Relaxed structures from a DFT study of a free-standing (010) film of 7 cation layers cut from β (C2/m) Ga2O3; indexed on a 12.2 × 3.0 × 5.8 Å cell, bare

They can include metastable forms, forms that only their symmetry keeps from distorting, and reference structures, such as a clean host or a free molecule. Many lattices were held, and may come from another functional. Learned potentials proposed many of the starting structures, and made any amorphous part.

A film (28 Ga and 42 O atoms), relaxed in r2SCAN+rVV10:
70
Lattice="5.8131 0 0 2.8975 11.8942 0 0 0 26.1" pbc="T T F"
O 4.093 3.858 7.014
O 3.148 1.098 7.716
Ga 4.472 2.309 7.827
Ga 3.914 5.14 8.214
O 6.071 1.931 8.46
O 2.709 6.423 8.512
O 5.611 6.184 8.56
O 6.264 9.778 8.706
Ga 5.866 11.637 8.833
Ga 5.799 7.971 8.987
O 4.324 4.208 9.913
Ga 1.114 1.94 10.033
Ga 6.016 5.017 10.018
O 4.454 11.873 10.038
O 1.591 3.85 10.131
O 7.252 11.775 10.144
Ga 2.965 7.071 10.164
O 7.174 8.032 10.333
O 4.475 8.13 10.31
Ga 7.299 9.942 10.439
Ga 3.055 4.061 11.398
O 2.775 2.05 11.5
Ga 4.293 0.993 11.63
O 5.895 1.885 11.611
O 5.904 5.984 11.614
Ga 4.36 10.862 11.591
O 2.905 6.016 11.669
O 5.928 9.842 11.814
O 2.796 9.917 11.777
Ga 5.682 7.861 11.862
Ga 1.375 1.881 13.023
O 4.224 3.996 12.971
O 1.587 3.861 13.061
Ga 5.837 4.874 13.094
O 4.313 0.015 13.22
Ga 2.889 7.004 13.243
O 4.422 11.853 13.152
O 4.473 7.942 13.306
O 7.132 8.033 13.291
Ga 7.385 10.009 13.335
O 2.805 2.041 14.519
Ga 3.019 4.059 14.45
O 5.932 1.936 14.572
O 5.806 5.904 14.629
O 2.827 5.952 14.741
Ga 4.467 10.89 14.747
Ga 4.363 1.023 14.78
Ga 5.695 7.84 14.824
O 2.858 9.983 14.769
O 6.001 9.833 14.853
Ga 1.429 1.964 15.903
O 1.509 3.87 15.945
O 4.229 3.786 15.984
O 1.515 0.111 16.223
Ga 5.726 4.852 16.157
O 4.443 7.796 16.288
Ga 7.657 9.963 16.343
O 4.28 0.01 16.361
Ga 2.824 6.854 16.418
O 7.106 7.994 16.367
Ga 2.883 3.996 17.322
Ga 2.883 0.365 17.569
O 2.455 2.189 17.594
O 6.058 5.614 17.73
Ga 5.625 7.337 17.746
O 3.08 5.701 17.8
O 2.631 9.871 17.957
Ga 4.274 9.851 18.615
O 5.341 11.255 18.941
O 5.167 8.384 19.086

A film (28 Ga and 42 O atoms), relaxed in r2SCAN+rVV10:
70
Lattice="5.8131 0 0 2.8975 11.8942 0 0 0 24.8" pbc="T T F"
O 3.977 3.926 7.003
Ga 3.938 5.375 7.992
Ga 4.218 2.679 8.303
O 2.772 6.668 8.332
O 2.736 1.569 8.511
O 5.637 6.229 8.491
O 5.746 1.861 8.582
O 6.261 9.85 8.619
Ga 5.785 8.041 8.893
Ga 5.805 11.687 8.92
Ga 1.225 1.933 9.849
O 4.265 4.209 9.766
O 1.585 3.89 10.036
Ga 5.97 4.998 9.959
O 4.325 11.756 10.01
Ga 2.952 7.109 10.065
O 7.246 11.755 10.111
O 7.153 8.046 10.24
O 4.474 8.148 10.227
Ga 7.316 9.948 10.405
Ga 3.001 4.055 11.375
Ga 4.394 1.081 11.508
O 6.008 1.928 11.537
O 2.836 2.085 11.479
O 2.891 6.013 11.541
O 5.865 5.951 11.557
Ga 4.344 10.82 11.565
Ga 5.677 7.843 11.755
O 5.926 9.819 11.758
O 2.791 9.854 11.754
O 4.213 4.001 12.948
Ga 1.401 1.899 13.04
O 1.599 3.884 13.04
O 4.338 0.038 13.063
Ga 5.826 4.866 13.082
Ga 2.869 6.969 13.139
O 4.444 11.867 13.079
O 4.451 7.909 13.185
O 7.116 8 13.182
Ga 7.359 10.022 13.27
Ga 3.019 4.022 14.469
Ga 4.388 1.056 14.578
O 6.031 1.867 14.615
O 2.802 2.05 14.588
O 2.863 5.937 14.649
O 5.842 5.902 14.619
Ga 5.708 7.83 14.637
Ga 4.38 10.898 14.624
O 5.946 9.85 14.715
O 2.754 10.04 14.744
O 1.553 3.878 16.029
O 4.287 3.91 15.999
O 4.43 7.941 16.11
O 7.181 7.997 16.112
O 4.276 0.101 16.195
Ga 1.357 1.886 16.223
Ga 5.819 4.935 16.233
O 4.48 11.823 16.24
Ga 2.9 6.899 16.268
Ga 7.363 10.036 16.321
Ga 2.942 4.133 17.333
Ga 4.422 1.491 17.393
Ga 5.787 7.717 17.425
Ga 4.31 10.425 17.434
O 6.04 2.032 17.703
O 2.853 2.301 17.722
O 5.848 5.963 17.736
O 2.913 5.862 17.753
O 5.863 9.575 17.775
O 2.679 9.947 17.797

A film (28 Ga and 42 O atoms), relaxed in r2SCAN+rVV10:
70
Lattice="5.8131 0 0 2.8975 11.8942 0 0 0 25.8" pbc="T T F"
O 3.56 3.497 6.987
O 3.381 0.624 7.133
Ga 4.447 2.028 7.465
O 6.09 2.006 8.124
Ga 3.087 4.537 8.327
O 5.631 6.178 8.255
O 2.643 6.257 8.347
O 6.283 9.692 8.464
Ga 5.836 11.514 8.504
Ga 5.843 7.885 8.722
Ga 5.891 5.023 9.637
Ga 1.064 1.911 9.739
O 1.609 3.882 9.703
O 4.437 11.859 9.711
O 4.269 4.086 9.786
Ga 2.994 7.025 9.913
O 7.203 11.771 9.853
O 4.485 8.106 10.048
O 7.207 8.01 10.122
Ga 7.299 9.919 10.161
O 2.717 2.039 11.219
Ga 4.253 0.987 11.336
O 5.866 1.885 11.314
Ga 3.015 4.042 11.254
O 5.888 5.931 11.308
Ga 4.365 10.847 11.293
O 2.907 5.985 11.447
O 5.928 9.837 11.544
O 2.79 9.94 11.499
Ga 5.7 7.825 11.571
Ga 1.345 1.859 12.748
O 1.581 3.846 12.768
O 4.228 3.947 12.77
Ga 5.821 4.869 12.804
O 4.302 0.025 12.936
O 4.415 11.843 12.859
Ga 2.893 7.004 12.993
O 4.487 7.924 13.027
O 7.133 8.024 13.029
Ga 7.371 10.011 13.047
Ga 3.014 4.047 14.225
O 5.927 1.928 14.297
O 2.789 2.033 14.251
O 5.81 5.886 14.351
Ga 4.351 1.022 14.501
O 2.828 5.941 14.489
Ga 5.7 7.83 14.543
O 2.85 9.983 14.483
Ga 4.463 10.88 14.458
O 5.999 9.83 14.577
Ga 1.42 1.95 15.634
O 4.233 3.763 15.747
O 1.511 3.859 15.675
O 1.515 0.097 15.942
Ga 5.724 4.844 15.883
O 4.447 7.785 16.013
O 4.281 0.01 16.084
O 7.109 7.989 16.096
Ga 7.655 9.96 16.06
Ga 2.826 6.845 16.163
Ga 2.877 3.982 17.073
Ga 2.881 0.352 17.29
O 2.437 2.175 17.33
O 6.081 5.615 17.447
O 3.092 5.689 17.542
Ga 5.633 7.335 17.47
O 2.626 9.866 17.676
Ga 4.269 9.838 18.334
O 5.34 11.239 18.659
O 5.153 8.368 18.813

A film (28 Ga and 42 O atoms), relaxed in r2SCAN+rVV10:
70
Lattice="5.8131 0 0 2.8975 11.8942 0 0 0 25.9" pbc="T T F"
O 3.578 3.499 7.013
O 3.35 0.64 7.199
Ga 4.446 2.024 7.512
O 6.083 1.99 8.183
O 5.654 6.188 8.29
Ga 3.08 4.518 8.36
O 2.656 6.245 8.357
O 6.301 9.713 8.51
Ga 5.83 11.529 8.577
Ga 5.862 7.903 8.735
O 1.612 3.873 9.74
Ga 5.894 5.022 9.667
Ga 1.054 1.908 9.801
O 4.276 4.073 9.815
O 4.437 11.87 9.793
Ga 3.004 7.019 9.918
O 7.208 11.796 9.912
O 4.487 8.112 10.047
O 7.226 8.023 10.145
Ga 7.315 9.94 10.217
O 2.713 2.043 11.29
Ga 3.027 4.024 11.291
O 5.893 5.922 11.342
Ga 4.255 1.008 11.401
O 5.873 1.895 11.389
O 2.906 5.963 11.445
Ga 4.371 10.875 11.39
Ga 5.707 7.834 11.551
O 5.93 9.859 11.576
O 2.785 9.984 11.576
Ga 1.339 1.863 12.84
O 1.592 3.828 12.84
O 4.246 3.912 12.807
Ga 5.831 4.853 12.842
O 4.282 0.074 13.011
Ga 2.882 6.998 12.976
O 4.463 7.936 12.975
O 7.137 8.045 13.007
O 4.407 11.862 12.97
Ga 7.358 10.056 13.125
Ga 3.047 4.041 14.271
O 5.954 1.896 14.432
O 2.803 2.054 14.404
O 5.82 5.897 14.358
Ga 5.713 7.843 14.428
O 2.844 5.916 14.455
Ga 4.361 1.008 14.608
O 5.946 9.866 14.568
O 2.735 10.114 14.628
Ga 4.394 10.897 14.588
Ga 1.43 1.982 15.777
O 1.453 3.918 15.793
O 4.24 3.895 15.835
O 4.45 7.812 15.866
O 7.183 7.934 15.878
Ga 5.731 4.994 15.982
O 1.594 0.083 16.147
Ga 2.893 6.87 16.093
Ga 7.423 9.929 16.23
O 4.342 0.09 16.262
Ga 2.868 4.117 17.121
Ga 5.773 7.663 17.21
O 2.48 2.325 17.432
Ga 3.068 0.581 17.508
O 5.838 5.91 17.539
O 5.89 9.461 17.53
O 2.889 5.828 17.581
O 2.804 9.669 17.607
Ga 4.338 10.436 17.906
O 5.137 11.717 18.887

A film (28 Ga and 42 O atoms), relaxed in r2SCAN+rVV10:
70
Lattice="5.8131 0 0 2.8975 11.8942 0 0 0 24.5" pbc="T T F"
O 3.477 0.568 7.022
O 3.528 3.434 6.986
Ga 4.486 1.999 7.425
O 6.109 2.046 8.127
O 5.689 6.15 8.215
Ga 3.079 4.502 8.312
O 2.707 6.242 8.26
O 6.281 9.686 8.393
Ga 5.851 11.518 8.407
Ga 5.854 7.872 8.639
Ga 5.888 5.012 9.622
O 4.468 11.886 9.63
Ga 1.104 1.94 9.739
O 1.624 3.903 9.686
O 4.276 4.074 9.771
Ga 2.996 7.009 9.835
O 7.221 11.781 9.755
O 7.215 8.003 10.045
O 4.49 8.087 9.959
Ga 7.303 9.923 10.079
Ga 4.27 1.027 11.212
O 2.72 2.061 11.187
Ga 4.374 10.871 11.198
O 5.886 1.912 11.303
Ga 3.029 4.035 11.252
O 5.88 5.91 11.3
O 2.903 5.969 11.374
O 2.799 9.959 11.414
Ga 5.701 7.816 11.466
O 5.925 9.842 11.451
O 4.284 0.049 12.795
Ga 1.33 1.888 12.82
O 1.579 3.85 12.79
O 4.22 3.923 12.792
Ga 5.807 4.862 12.82
O 4.417 11.876 12.762
Ga 2.88 6.984 12.909
O 4.467 7.919 12.911
O 7.13 8.026 12.915
Ga 7.359 10.032 12.958
Ga 4.349 1.05 14.322
Ga 2.996 4.015 14.271
Ga 4.375 10.891 14.308
O 5.993 1.857 14.374
O 2.76 2.036 14.358
O 2.859 5.935 14.414
O 5.838 5.901 14.357
Ga 5.714 7.839 14.361
O 5.943 9.86 14.431
O 2.741 10.056 14.44
O 1.539 3.874 15.792
O 4.277 3.903 15.785
O 4.427 7.948 15.84
O 7.178 8.001 15.837
O 4.259 0.103 15.939
O 4.467 11.81 15.936
Ga 1.35 1.865 15.976
Ga 5.805 4.944 15.975
Ga 2.898 6.905 16.027
Ga 7.356 10.041 16.03
Ga 4.415 1.494 17.138
Ga 2.924 4.133 17.111
Ga 4.306 10.413 17.13
Ga 5.788 7.73 17.155
O 6.044 1.994 17.461
O 2.846 2.296 17.483
O 2.9 5.868 17.514
O 5.84 5.977 17.474
O 5.863 9.584 17.497
O 2.679 9.928 17.498

A film (28 Ga and 42 O atoms), relaxed in r2SCAN+rVV10:
70
Lattice="5.8131 0 0 2.8975 11.8942 0 0 0 26.2" pbc="T T F"
O 3.891 3.975 7
Ga 3.89 5.413 8.009
Ga 4.158 2.697 8.259
O 2.735 6.708 8.372
O 2.693 1.563 8.497
O 5.69 1.864 8.476
O 5.592 6.272 8.498
O 6.223 9.864 8.644
Ga 5.773 11.685 8.943
Ga 5.746 8.072 8.952
Ga 1.157 1.943 9.746
O 4.248 4.231 9.744
Ga 5.952 5.039 9.939
O 1.553 3.906 9.985
O 4.29 11.76 10.027
Ga 2.926 7.165 10.101
O 7.218 11.762 10.13
O 7.122 8.078 10.279
O 4.453 8.182 10.304
Ga 7.28 9.962 10.462
Ga 2.987 4.095 11.312
O 5.968 1.95 11.436
O 2.831 2.107 11.44
Ga 4.367 1.074 11.536
O 5.857 5.999 11.535
O 2.88 6.052 11.561
Ga 4.295 10.823 11.593
O 2.751 9.85 11.81
O 5.889 9.839 11.814
Ga 5.65 7.872 11.865
Ga 1.412 1.905 12.854
O 1.614 3.933 12.95
O 4.237 4.052 12.861
Ga 5.846 4.911 13.036
O 4.327 0.051 13.1
O 4.379 11.877 13.103
Ga 2.858 7.019 13.164
O 4.467 7.877 13.339
O 7.09 7.995 13.251
Ga 7.293 10.023 13.348
Ga 3.054 4.057 14.335
O 2.816 2.089 14.387
O 5.954 2.079 14.392
Ga 4.411 1.107 14.609
O 5.824 5.876 14.639
O 2.847 5.93 14.665
Ga 4.337 10.854 14.667
O 5.874 9.821 14.762
O 2.737 9.976 14.766
Ga 5.717 7.832 14.889
Ga 1.426 1.966 15.74
O 4.251 3.747 15.896
O 1.583 3.85 15.921
O 1.487 0.166 16.072
Ga 5.778 4.762 16.098
O 4.415 0.167 16.173
O 7.15 8.019 16.216
Ga 2.752 6.887 16.262
O 4.456 7.696 16.456
Ga 7.545 9.981 16.454
Ga 2.959 3.857 17.248
Ga 2.933 0.243 17.257
O 2.483 2.065 17.555
O 3.114 5.656 17.703
O 3.011 10.062 17.726
O 6.01 10.364 17.702
O 5.971 5.22 17.827
Ga 4.544 9.231 17.942
Ga 4.817 6.516 18.19
O 4.815 7.953 19.2
